Relaxed structures: Ni(111) on Hf-ended SrHfO3(101) (orthorhombic perovskite structure)

The metal film is strained to fit the substrate, and the learned potential PET-MAD placed it. DFT then relaxed the substrate's upper half and the film's two nearest planes, with the rest of the film rigid.

The substrate's slab alone (24 Hf, 72 O and 24 Sr atoms), relaxed in r2SCAN+rVV10:
120
Lattice="0 -8.1393 0 16.3127 0 0 0 0 29.7862" pbc="T T F"
O 6.045 -7.808 5.519
O 14.201 -7.808 5.519
O 6.045 -4.402 5.519
O 14.201 -4.402 5.519
O 2.281 -3.724 5.5
O 10.437 -3.724 5.5
O 2.281 -0.348 5.5
O 10.438 -0.348 5.5
Sr 0.369 -2.035 5.574
Sr 4.061 -2.036 5.59
Sr 8.526 -2.035 5.574
Sr 12.217 -2.036 5.59
Sr 4.154 -6.105 5.717
Sr 7.92 -6.105 5.688
Sr 12.31 -6.105 5.717
Sr 16.077 -6.105 5.688
O 1.788 -6.105 7.154
O 9.945 -6.105 7.154
O 0.062 -3.698 7.348
O 8.219 -3.698 7.348
O 0.062 -0.373 7.348
O 8.219 -0.373 7.348
O 5.749 -2.035 7.35
O 13.905 -2.035 7.35
Hf 2.1 -8.119 7.498
Hf 10.256 -8.119 7.498
Hf 2.1 -4.091 7.498
Hf 6.171 -4.058 7.513
Hf 10.256 -4.091 7.498
Hf 14.327 -4.058 7.513
Hf 6.171 -0.013 7.513
Hf 14.327 -0.013 7.513
O 4.136 -7.763 7.739
O 12.293 -7.763 7.739
O 4.136 -4.447 7.738
O 12.293 -4.447 7.738
O 6.572 -6.105 7.79
O 14.728 -6.105 7.79
O 2.399 -2.035 7.832
O 10.555 -2.035 7.832
Sr 0.141 -2.035 9.475
Sr 4.247 -2.035 9.549
Sr 8.297 -2.035 9.475
Sr 12.403 -2.035 9.549
O 1.866 -7.838 9.585
O 10.022 -7.838 9.585
O 1.866 -4.372 9.585
O 10.022 -4.372 9.585
O 6.409 -3.755 9.592
O 14.565 -3.755 9.592
O 6.409 -0.316 9.592
O 14.565 -0.316 9.592
Sr 4.013 -6.105 9.701
Sr 8.139 -6.105 9.743
Sr 12.169 -6.105 9.701
Sr 16.295 -6.105 9.743
O 5.947 -6.105 11.273
O 14.108 -6.105 11.269
O 4.13 -3.782 11.384
O 12.287 -3.783 11.386
O 1.763 -2.035 11.378
O 9.919 -2.035 11.376
O 4.13 -0.288 11.383
O 12.287 -0.287 11.387
Hf 2.084 -4.064 11.611
Hf 6.181 -4.065 11.604
Hf 10.239 -4.065 11.612
Hf 14.336 -4.065 11.605
Hf 2.084 -0.006 11.611
Hf 6.181 -0.005 11.604
Hf 10.239 -0.006 11.612
Hf 14.336 -0.005 11.605
O 0.053 -7.834 11.87
O 8.208 -7.829 11.87
O 2.427 -6.105 11.894
O 10.588 -6.105 11.892
O 0.053 -4.375 11.871
O 8.209 -4.38 11.87
O 6.392 -2.035 12
O 14.544 -2.035 12.008
O 5.893 -7.851 13.657
O 14.062 -7.834 13.659
O 5.895 -4.358 13.657
O 14.06 -4.374 13.659
O 2.318 -3.739 13.675
O 10.466 -3.743 13.674
Sr 0.11 -2.035 13.749
Sr 4.253 -2.035 13.651
Sr 12.405 -2.034 13.673
O 2.319 -0.331 13.675
O 10.465 -0.328 13.674
Sr 0.014 -6.105 13.842
Sr 8.261 -2.035 13.756
Sr 4.05 -6.104 13.879
Sr 8.167 -6.104 13.852
Sr 12.205 -6.105 13.88
O 2.019 -6.105 15.45
O 0.046 -4.024 15.387
O 8.199 -4.021 15.388
O 6.138 -2.035 15.393
O 14.306 -2.035 15.396
O 0.046 -0.046 15.388
O 8.199 -0.05 15.388
O 10.181 -6.105 15.457
Hf 6.137 -8.108 15.585
Hf 14.301 -8.105 15.585
Hf 6.136 -4.099 15.585
Hf 14.3 -4.104 15.584
Hf 2.106 -4.008 15.609
Hf 10.262 -4.008 15.611
Hf 2.107 -0.061 15.609
Hf 10.261 -0.062 15.61
O 4.123 -8.067 15.828
O 12.28 -8.086 15.806
O 4.125 -4.142 15.826
O 12.279 -4.124 15.809
O 6.308 -6.106 15.872
O 14.457 -6.104 15.898
O 2.032 -2.035 16.025
O 10.186 -2.035 16.026

The substrate's slab alone (24 Hf, 72 O and 24 Sr atoms), relaxed in r2SCAN+rVV10:
120
Lattice="0 -8.1393 0 16.3127 0 0 0 0 29.7862" pbc="T T F"
O 6.045 -7.808 5.519
O 14.201 -7.808 5.519
O 6.045 -4.402 5.519
O 14.201 -4.402 5.519
O 2.281 -3.724 5.5
O 10.437 -3.724 5.5
O 2.281 -0.348 5.5
O 10.438 -0.348 5.5
Sr 0.369 -2.035 5.574
Sr 4.061 -2.036 5.59
Sr 8.526 -2.035 5.574
Sr 12.217 -2.036 5.59
Sr 4.154 -6.105 5.717
Sr 7.92 -6.105 5.688
Sr 12.31 -6.105 5.717
Sr 16.077 -6.105 5.688
O 1.788 -6.105 7.154
O 9.945 -6.105 7.154
O 0.062 -3.698 7.348
O 8.219 -3.698 7.348
O 0.062 -0.373 7.348
O 8.219 -0.373 7.348
O 5.749 -2.035 7.35
O 13.905 -2.035 7.35
Hf 2.1 -8.119 7.498
Hf 10.256 -8.119 7.498
Hf 2.1 -4.091 7.498
Hf 6.171 -4.058 7.513
Hf 10.256 -4.091 7.498
Hf 14.327 -4.058 7.513
Hf 6.171 -0.013 7.513
Hf 14.327 -0.013 7.513
O 4.136 -7.763 7.739
O 12.293 -7.763 7.739
O 4.136 -4.447 7.738
O 12.293 -4.447 7.738
O 6.572 -6.105 7.79
O 14.728 -6.105 7.79
O 2.399 -2.035 7.832
O 10.555 -2.035 7.832
Sr 0.141 -2.035 9.475
Sr 4.247 -2.035 9.549
Sr 8.297 -2.035 9.475
Sr 12.403 -2.035 9.549
O 1.866 -7.838 9.585
O 10.022 -7.838 9.585
O 1.866 -4.372 9.585
O 10.022 -4.372 9.585
O 6.409 -3.755 9.592
O 14.565 -3.755 9.592
O 6.409 -0.316 9.592
O 14.565 -0.316 9.592
Sr 4.013 -6.105 9.701
Sr 8.139 -6.105 9.743
Sr 12.169 -6.105 9.701
Sr 16.295 -6.105 9.743
O 5.948 -6.104 11.267
O 14.104 -6.104 11.267
O 4.13 -3.784 11.392
O 12.287 -3.784 11.392
O 1.767 -2.034 11.365
O 9.923 -2.034 11.365
O 4.131 -0.284 11.391
O 12.287 -0.284 11.391
Hf 2.082 -4.062 11.611
Hf 6.18 -4.064 11.605
Hf 10.239 -4.062 11.611
Hf 14.337 -4.064 11.605
Hf 2.082 -0.006 11.611
Hf 6.18 -0.004 11.605
Hf 10.239 -0.006 11.611
Hf 14.337 -0.004 11.605
O 0.053 -7.83 11.862
O 8.209 -7.83 11.862
O 2.426 -6.104 11.901
O 10.583 -6.104 11.901
O 0.053 -4.377 11.862
O 8.209 -4.377 11.862
O 6.386 -2.034 12.01
O 14.542 -2.034 12.01
O 5.926 -7.823 13.66
O 14.083 -7.823 13.66
O 5.925 -4.379 13.66
O 14.081 -4.379 13.66
O 2.293 -3.724 13.673
O 10.45 -3.724 13.673
Sr 4.247 -2.034 13.676
Sr 12.404 -2.034 13.676
O 2.293 -0.345 13.673
O 10.449 -0.346 13.673
Sr 0.014 -6.103 13.838
Sr 8.171 -6.103 13.838
Sr 0.102 -2.034 13.752
Sr 8.259 -2.034 13.752
Sr 4.054 -6.103 13.876
Sr 12.21 -6.103 13.876
O 2.03 -6.103 15.45
O 10.187 -6.103 15.45
O 0.045 -4.026 15.396
O 8.202 -4.026 15.396
O 6.149 -2.033 15.4
O 14.306 -2.033 15.4
O 0.045 -0.04 15.395
O 8.202 -0.04 15.395
Hf 6.145 -8.102 15.587
Hf 14.302 -8.102 15.587
Hf 6.145 -4.102 15.587
Hf 14.302 -4.102 15.587
Hf 2.103 -4.004 15.608
Hf 10.259 -4.004 15.608
Hf 2.103 -0.063 15.608
Hf 10.259 -0.063 15.608
O 4.123 -8.089 15.781
O 12.279 -8.089 15.781
O 4.123 -4.116 15.782
O 12.279 -4.116 15.782
O 6.286 -6.102 15.916
O 14.442 -6.102 15.916
O 2.033 -2.033 16.039
O 10.19 -2.033 16.039

The strained film alone (112 Ni atoms), relaxed in r2SCAN+rVV10:
112
Lattice="0 -8.1393 0 16.3127 0 0 0 0 29.7862" pbc="T T F"
Ni 1.599 -7.728 18.15
Ni 3.929 -7.728 18.15
Ni 6.26 -7.728 18.15
Ni 8.59 -7.728 18.15
Ni 10.921 -7.728 18.15
Ni 13.251 -7.728 18.15
Ni 15.581 -7.728 18.15
Ni 0.434 -5.693 18.15
Ni 2.764 -5.693 18.15
Ni 5.095 -5.693 18.15
Ni 7.425 -5.693 18.15
Ni 9.755 -5.693 18.15
Ni 12.086 -5.693 18.15
Ni 14.416 -5.693 18.15
Ni 1.599 -3.658 18.15
Ni 3.929 -3.658 18.15
Ni 6.26 -3.658 18.15
Ni 8.59 -3.658 18.15
Ni 10.921 -3.658 18.15
Ni 13.251 -3.658 18.15
Ni 15.581 -3.658 18.15
Ni 0.434 -1.623 18.15
Ni 2.764 -1.623 18.15
Ni 5.095 -1.623 18.15
Ni 7.425 -1.623 18.15
Ni 9.755 -1.623 18.15
Ni 12.086 -1.623 18.15
Ni 14.416 -1.623 18.15
Ni 1.599 -6.371 20.191
Ni 3.929 -6.371 20.191
Ni 6.26 -6.371 20.191
Ni 8.59 -6.371 20.191
Ni 10.92 -6.371 20.191
Ni 13.251 -6.371 20.191
Ni 15.581 -6.371 20.191
Ni 0.434 -4.336 20.191
Ni 2.764 -4.336 20.191
Ni 5.094 -4.336 20.191
Ni 7.425 -4.336 20.191
Ni 9.755 -4.336 20.191
Ni 12.085 -4.336 20.191
Ni 14.416 -4.336 20.191
Ni 1.599 -2.301 20.191
Ni 3.929 -2.301 20.191
Ni 6.26 -2.301 20.191
Ni 8.59 -2.301 20.191
Ni 10.92 -2.301 20.191
Ni 13.251 -2.301 20.191
Ni 15.581 -2.301 20.191
Ni 0.434 -0.266 20.191
Ni 2.764 -0.266 20.191
Ni 5.094 -0.266 20.191
Ni 7.425 -0.266 20.191
Ni 9.755 -0.266 20.191
Ni 12.085 -0.266 20.191
Ni 14.416 -0.266 20.191
Ni 0.433 -7.044 22.247
Ni 2.763 -7.044 22.247
Ni 5.094 -7.044 22.247
Ni 7.424 -7.044 22.247
Ni 9.754 -7.044 22.247
Ni 12.085 -7.044 22.247
Ni 14.415 -7.044 22.247
Ni 1.598 -5.009 22.247
Ni 3.928 -5.009 22.247
Ni 6.259 -5.009 22.247
Ni 8.589 -5.009 22.247
Ni 10.92 -5.009 22.247
Ni 13.25 -5.009 22.247
Ni 15.58 -5.009 22.247
Ni 0.433 -2.974 22.247
Ni 2.763 -2.974 22.247
Ni 5.094 -2.974 22.247
Ni 7.424 -2.974 22.247
Ni 9.754 -2.974 22.247
Ni 12.085 -2.974 22.247
Ni 14.415 -2.974 22.247
Ni 1.598 -0.939 22.247
Ni 3.928 -0.939 22.247
Ni 6.259 -0.939 22.247
Ni 8.589 -0.939 22.247
Ni 10.92 -0.939 22.247
Ni 13.25 -0.939 22.247
Ni 15.58 -0.939 22.247
Ni 1.598 -7.722 24.248
Ni 3.928 -7.722 24.248
Ni 6.259 -7.722 24.248
Ni 8.589 -7.722 24.248
Ni 10.92 -7.722 24.248
Ni 13.25 -7.722 24.248
Ni 15.58 -7.722 24.248
Ni 0.433 -5.687 24.248
Ni 2.763 -5.687 24.248
Ni 5.094 -5.687 24.248
Ni 7.424 -5.687 24.248
Ni 9.754 -5.687 24.248
Ni 12.085 -5.687 24.248
Ni 14.415 -5.687 24.248
Ni 1.598 -3.652 24.248
Ni 3.928 -3.652 24.248
Ni 6.259 -3.652 24.248
Ni 8.589 -3.652 24.248
Ni 10.92 -3.652 24.248
Ni 13.25 -3.652 24.248
Ni 15.58 -3.652 24.248
Ni 0.433 -1.617 24.248
Ni 2.763 -1.617 24.248
Ni 5.094 -1.617 24.248
Ni 7.424 -1.617 24.248
Ni 9.754 -1.617 24.248
Ni 12.085 -1.617 24.248
Ni 14.415 -1.617 24.248
